Relaxed structures: P63/mmc InGaO3(10-10) on P63/mmc MoSe2(0001)

1 cell of InGaO3(10-10) on 4 of MoSe2(0001), with [1-210] along [11-20]; the film is strained by −0.4% and −4.7% in the plane and +2.8% along its normal. The learned potential PET-MAD placed the film on the substrate, for up to three pairs of terminations. DFT then relaxed up to 6 Å on each side of the interface, with the rest of the substrate held and the rest of the film rigid, and the same atoms of each slab alone.

The interface (14 Ga, 14 In, 16 Mo, 42 O and 32 Se atoms), relaxed in r2SCAN+rVV10:
118
Lattice="3.31 0 0 0 11.466 0 0 0 60.48" pbc="T T F"
Se 1.66 0.955 7.452
Se 0.005 3.822 7.452
Se 1.66 6.688 7.452
Se 0.005 9.555 7.452
Mo 0.003 1.91 9.107
Mo 1.658 4.777 9.107
Mo 0.003 7.643 9.107
Mo 1.658 10.51 9.107
Se 1.657 0.954 10.756
Se 0.002 3.82 10.756
Se 1.657 6.687 10.756
Se 0.002 9.553 10.756
Se 0 1.911 14.041
Se 1.655 4.777 14.041
Se 0 7.644 14.041
Se 1.655 10.51 14.041
Mo 1.655 0.956 15.7
Mo 0 3.822 15.7
Mo 1.655 6.688 15.7
Mo 0 9.555 15.7
Se 0 1.911 17.359
Se 1.655 4.777 17.359
Se 0 7.644 17.359
Se 1.655 10.51 17.359
Se 1.655 0.956 20.604
Se 0 3.822 20.604
Se 1.655 6.688 20.604
Se 0 9.555 20.604
Mo 0 1.911 22.263
Mo 1.655 4.777 22.263
Mo 0 7.644 22.263
Mo 1.655 10.51 22.263
Se 1.655 0.956 23.922
Se 0 3.822 23.922
Se 1.655 6.688 23.922
Se 0 9.555 23.922
Se 3.306 1.912 27.208
Se 1.651 4.782 27.193
Se 3.305 7.64 27.181
Se 1.65 10.515 27.179
Mo 1.65 6.696 28.845
Mo 3.305 9.55 28.832
Mo 1.651 0.94 28.859
Mo 3.305 3.839 28.856
Se 3.306 1.92 30.487
Se 1.65 4.8 30.509
Se 3.305 7.65 30.508
Se 1.65 10.479 30.491
O 3.297 0.019 33.001
O 3.296 3.707 33.18
Ga 3.297 1.868 33.38
O 1.641 7.165 34.005
In 1.641 10.579 34.047
In 1.641 4.765 34.152
O 1.642 1.675 34.282
O 3.296 9.396 34.817
Ga 3.296 7.46 34.894
O 3.296 5.553 35.22
O 1.64 3.589 36.098
O 1.64 11.253 36.109
Ga 1.641 1.709 36.211
O 3.295 7.64 36.93
In 3.295 10.182 37.03
O 3.296 1.713 37.132
In 3.295 4.556 37.082
O 1.64 5.597 38.043
Ga 1.64 7.465 37.981
O 1.64 9.342 38.087
Ga 3.295 1.719 39.045
O 3.296 3.616 39.023
O 3.295 11.287 39.021
O 1.64 1.719 40.049
In 1.64 4.584 40.019
O 1.64 7.452 39.986
In 1.64 10.318 40.017
O 3.295 5.553 41.013
Ga 3.295 7.452 40.991
O 3.295 9.349 41.014
Ga 1.64 1.719 42.002
O 1.641 3.616 41.98
O 1.64 11.287 41.979
O 3.295 7.452 42.944
O 3.295 1.719 43.007
In 3.295 4.584 42.977
In 3.295 10.318 42.975
Ga 1.64 7.452 43.949
O 1.64 5.553 43.971
O 1.64 9.349 43.972
O 3.296 3.616 44.938
O 3.295 11.287 44.936
Ga 3.295 1.719 44.96
In 1.64 4.584 45.934
O 1.64 7.452 45.901
In 1.64 10.318 45.933
O 1.64 1.719 45.964
O 3.295 5.553 46.928
Ga 3.295 7.452 46.906
O 3.295 9.349 46.929
O 1.641 3.574 47.915
O 1.64 11.295 47.861
Ga 1.641 1.704 47.97
O 3.295 7.457 48.81
In 3.296 4.616 48.878
In 3.295 10.465 48.932
O 3.295 1.522 49.033
Ga 1.641 7.467 49.715
O 1.641 9.393 49.83
O 1.641 5.584 49.852
O 3.298 3.631 50.745
Ga 3.297 1.701 51.061
O 3.297 11.209 51.173
O 1.64 7.527 51.633
In 1.643 4.394 51.818
O 1.641 2.021 51.934
In 1.643 10.009 51.932
Ga 3.295 7.298 52.526
O 3.298 5.486 52.805
O 3.3 9.1 53.014

The strained slab of P63/mmc InGaO3(10-10) alone (14 Ga, 14 In and 42 O atoms), relaxed in r2SCAN+rVV10:
70
Lattice="3.31 0 0 0 11.466 0 0 0 33.6" pbc="T T F"
O 3.295 3.37 6.782
O 3.295 11.224 6.965
Ga 3.295 1.567 7.246
In 1.64 4.289 7.85
O 1.64 7.742 7.854
In 1.64 10.151 7.966
O 1.64 1.768 8.138
O 3.295 5.483 8.608
Ga 3.295 7.437 8.714
O 3.295 9.367 9.026
O 1.639 3.653 9.937
O 1.639 11.317 9.927
Ga 1.639 1.732 10.057
O 3.294 7.257 10.738
In 3.294 4.724 10.848
In 3.294 10.343 10.901
O 3.294 1.726 10.963
Ga 1.639 7.433 11.8
O 1.639 5.561 11.91
O 1.639 9.299 11.859
O 3.294 3.615 12.847
O 3.293 11.285 12.845
Ga 3.294 1.717 12.869
In 1.639 4.583 13.843
O 1.639 7.451 13.81
In 1.638 10.316 13.841
O 1.639 1.718 13.873
O 3.294 5.552 14.837
Ga 3.294 7.45 14.815
O 3.293 9.348 14.838
Ga 1.639 1.717 15.826
O 1.639 3.615 15.804
O 1.638 11.285 15.803
O 3.294 1.718 16.831
In 3.294 4.583 16.8
O 3.294 7.451 16.768
In 3.293 10.316 16.799
O 1.639 5.552 17.795
Ga 1.639 7.45 17.773
O 1.638 9.348 17.796
Ga 3.294 1.717 18.784
O 3.294 3.615 18.762
O 3.293 11.285 18.76
O 1.639 7.451 19.725
O 1.639 1.718 19.788
In 1.639 4.583 19.758
In 1.638 10.316 19.757
Ga 3.294 7.45 20.73
O 3.294 5.552 20.753
O 3.293 9.348 20.753
O 1.639 3.572 21.739
O 1.639 11.294 21.686
Ga 1.639 1.703 21.794
O 3.294 7.456 22.634
In 3.295 4.614 22.702
In 3.294 10.463 22.756
O 3.294 1.52 22.857
Ga 1.639 7.465 23.539
O 1.64 5.582 23.676
O 1.639 9.391 23.654
O 3.297 3.629 24.569
Ga 3.295 1.7 24.885
O 3.295 11.208 24.997
O 1.639 7.525 25.457
In 1.642 4.393 25.642
O 1.64 2.019 25.757
In 1.642 10.007 25.756
Ga 3.294 7.296 26.35
O 3.297 5.485 26.629
O 3.298 9.098 26.837
